Relaxed structures from a DFT study of In on Si's site next to interstitial O in Si (Fd-3m)

They can include metastable forms, forms that only their symmetry keeps from distorting, and reference structures, such as a clean host or a free molecule. Many lattices were held, and may come from another functional. Learned potentials proposed many of the starting structures, and made any amorphous part.

A supercell with the defect (1 In, 1 O and 215 Si atoms, charge +1), relaxed in r2SCAN:
217
Lattice="16.3327 0 0 0 0 16.3327 0 -16.3327 0" pbc="T T T"
Si 11.569 -15.654 0.68
Si 0.688 -15.647 0.694
Si 6.153 -15.64 0.69
Si 3.417 -12.905 0.693
Si 8.848 -12.928 0.675
Si 14.292 -12.931 0.68
Si 0.684 -10.211 0.674
Si 6.126 -10.205 0.682
Si 11.567 -10.209 0.675
Si 3.404 -7.487 0.685
Si 8.844 -7.487 0.682
Si 14.279 -7.515 0.687
Si 0.68 -4.779 0.699
Si 6.126 -4.765 0.685
Si 11.545 -4.779 0.69
Si 3.418 -2.043 0.7
Si 8.849 -2.043 0.676
Si 14.285 -2.05 0.694
Si 4.781 -14.276 2.036
Si 10.206 -14.289 2.034
Si 15.654 -14.285 2.043
Si 7.488 -11.567 2.04
Si 12.929 -11.566 2.034
Si 2.052 -11.54 2.039
Si 15.649 -8.865 2.029
Si 4.765 -8.843 2.045
Si 10.206 -8.848 2.04
Si 7.483 -6.126 2.045
Si 12.917 -6.143 2.033
Si 10.181 -3.413 2.037
Si 15.65 -3.41 2.046
Si 2.05 -0.678 2.046
Si 7.504 -0.677 2.03
Si 12.925 -0.681 2.043
Si 2.046 -6.132 2.053
Si 4.774 -3.406 2.055
Si 3.418 -15.638 3.385
Si 8.838 -15.643 3.39
Si 14.289 -15.649 3.4
Si 0.684 -12.899 3.375
Si 6.128 -12.92 3.408
Si 11.561 -12.922 3.386
Si 3.405 -10.189 3.416
Si 8.844 -10.205 3.402
Si 14.284 -10.199 3.39
Si 0.678 -7.513 3.384
Si 6.12 -7.481 3.407
Si 11.56 -7.489 3.407
Si 3.399 -4.759 3.412
Si 8.831 -4.766 3.415
Si 14.275 -4.78 3.383
Si 0.679 -2.04 3.397
Si 6.152 -2.037 3.386
Si 11.538 -2.045 3.374
Si 12.92 -14.279 4.741
Si 2.056 -14.249 4.715
Si 15.656 -11.539 4.733
Si 15.639 -6.16 4.723
Si 12.889 -3.415 4.714
Si 4.801 -0.667 4.723
Si 10.179 -0.682 4.734
Si 7.49 -14.283 4.761
Si 4.768 -11.554 4.766
Si 10.207 -11.566 4.759
Si 2.04 -8.833 4.779
Si 7.482 -8.841 4.763
Si 12.925 -8.849 4.762
Si 4.757 -6.117 4.773
Si 10.199 -6.126 4.766
Si 2.032 -3.392 4.767
Si 7.476 -3.399 4.777
Si 15.653 -0.68 4.754
Si 14.235 -2.053 6.049
Si 0.692 -15.597 6.053
Si 6.134 -15.645 6.12
Si 11.517 -15.633 6.069
Si 3.409 -12.921 6.12
Si 8.843 -12.918 6.123
Si 14.273 -12.878 6.069
Si 0.679 -10.206 6.127
Si 6.12 -10.19 6.13
Si 11.559 -10.205 6.123
Si 3.39 -7.459 6.144
Si 8.833 -7.48 6.128
Si 14.286 -7.493 6.122
Si 0.649 -4.798 6.073
Si 6.102 -4.751 6.142
Si 11.563 -4.768 6.122
Si 3.437 -2.009 6.073
Si 8.846 -2.04 6.127
Si 15.66 -14.213 7.385
Si 15.483 -3.532 7.358
Si 12.854 -0.687 7.385
Si 2.175 -0.511 7.355
Si 10.199 -14.286 7.478
Si 4.806 -14.25 7.481
Si 2.046 -11.569 7.485
Si 12.927 -11.559 7.477
Si 7.493 -11.545 7.482
Si 10.187 -8.853 7.481
Si 4.752 -8.831 7.491
Si 15.65 -8.847 7.485
Si 12.89 -6.165 7.484
Si 2.007 -6.096 7.498
Si 7.473 -6.113 7.49
Si 4.738 -3.368 7.495
Si 10.209 -3.405 7.486
Si 7.487 -0.677 7.485
Si 14.224 -15.584 8.605
In 0.771 -2.131 8.627
Si 3.463 -15.604 8.837
Si 8.847 -15.65 8.846
Si 0.669 -12.928 8.838
Si 6.152 -12.903 8.846
Si 11.583 -12.943 8.834
Si 3.402 -10.206 8.848
Si 8.843 -10.203 8.849
Si 14.289 -10.208 8.846
Si 6.101 -7.461 8.85
Si 11.542 -7.512 8.847
Si 8.845 -4.763 8.849
Si 14.245 -4.823 8.839
Si 11.569 -2.03 8.838
Si 0.675 -7.487 8.852
Si 3.344 -4.702 8.862
Si 6.127 -2.035 8.851
O 15.313 -0.338 9.28
Si 2.058 -14.285 10.185
Si 7.491 -14.286 10.207
Si 12.966 -14.328 10.177
Si 4.769 -11.565 10.206
Si 10.217 -11.577 10.199
Si 15.655 -11.567 10.204
Si 12.926 -8.851 10.207
Si 2.041 -8.847 10.208
Si 7.474 -8.833 10.207
Si 4.732 -6.092 10.221
Si 10.205 -6.129 10.206
Si 15.645 -6.133 10.211
Si 7.486 -3.401 10.208
Si 12.925 -3.417 10.188
Si 4.774 -0.671 10.211
Si 10.207 -0.682 10.204
Si 2.069 -3.427 10.455
Si 15.823 -0.855 10.749
Si 11.595 -15.676 11.554
Si 6.132 -15.647 11.574
Si 14.315 -12.957 11.553
Si 3.406 -12.927 11.569
Si 8.864 -12.939 11.566
Si 0.681 -10.208 11.569
Si 6.129 -10.208 11.569
Si 11.578 -10.225 11.565
Si 3.398 -7.488 11.573
Si 8.847 -7.49 11.569
Si 14.286 -7.492 11.574
Si 6.127 -4.76 11.573
Si 11.566 -4.767 11.569
Si 8.848 -2.042 11.569
Si 0.841 -15.607 11.725
Si 0.65 -4.824 11.651
Si 14.243 -2.198 11.728
Si 3.467 -2.012 11.653
Si 4.77 -14.288 12.933
Si 10.234 -14.304 12.919
Si 2.046 -11.565 12.928
Si 7.5 -11.572 12.922
Si 12.943 -11.595 12.917
Si 10.212 -8.861 12.922
Si 15.652 -8.852 12.931
Si 4.77 -8.847 12.929
Si 7.487 -6.131 12.929
Si 12.927 -6.13 12.934
Si 10.205 -3.406 12.929
Si 7.492 -0.679 12.931
Si 15.656 -14.284 12.973
Si 2.049 -6.162 12.974
Si 4.804 -3.411 12.975
Si 12.918 -0.685 12.976
Si 15.66 -3.488 13.062
Si 2.128 -0.689 13.063
Si 8.861 -15.653 14.281
Si 14.302 -15.665 14.316
Si 0.702 -12.92 14.31
Si 6.134 -12.924 14.285
Si 11.574 -12.935 14.287
Si 3.407 -10.206 14.29
Si 8.848 -10.209 14.29
Si 14.291 -10.223 14.279
Si 0.675 -7.511 14.316
Si 6.125 -7.486 14.292
Si 11.562 -7.496 14.285
Si 3.407 -4.769 14.306
Si 8.845 -4.768 14.29
Si 0.694 -2.056 14.345
Si 11.555 -2.061 14.313
Si 6.152 -2.037 14.317
Si 3.461 -15.626 14.368
Si 14.266 -4.821 14.366
Si 7.499 -14.288 15.64
Si 4.773 -11.563 15.646
Si 10.21 -11.57 15.648
Si 12.928 -8.86 15.639
Si 10.202 -6.134 15.646
Si 2.055 -14.274 15.684
Si 12.929 -14.29 15.656
Si 15.651 -11.569 15.653
Si 2.048 -8.855 15.66
Si 7.487 -8.847 15.652
Si 15.654 -6.161 15.691
Si 4.769 -6.129 15.659
Si 2.059 -3.418 15.688
Si 7.497 -3.409 15.662
Si 12.914 -3.416 15.682
Si 4.801 -0.682 15.692
Si 10.206 -0.68 15.656
Si 15.658 -0.686 15.683
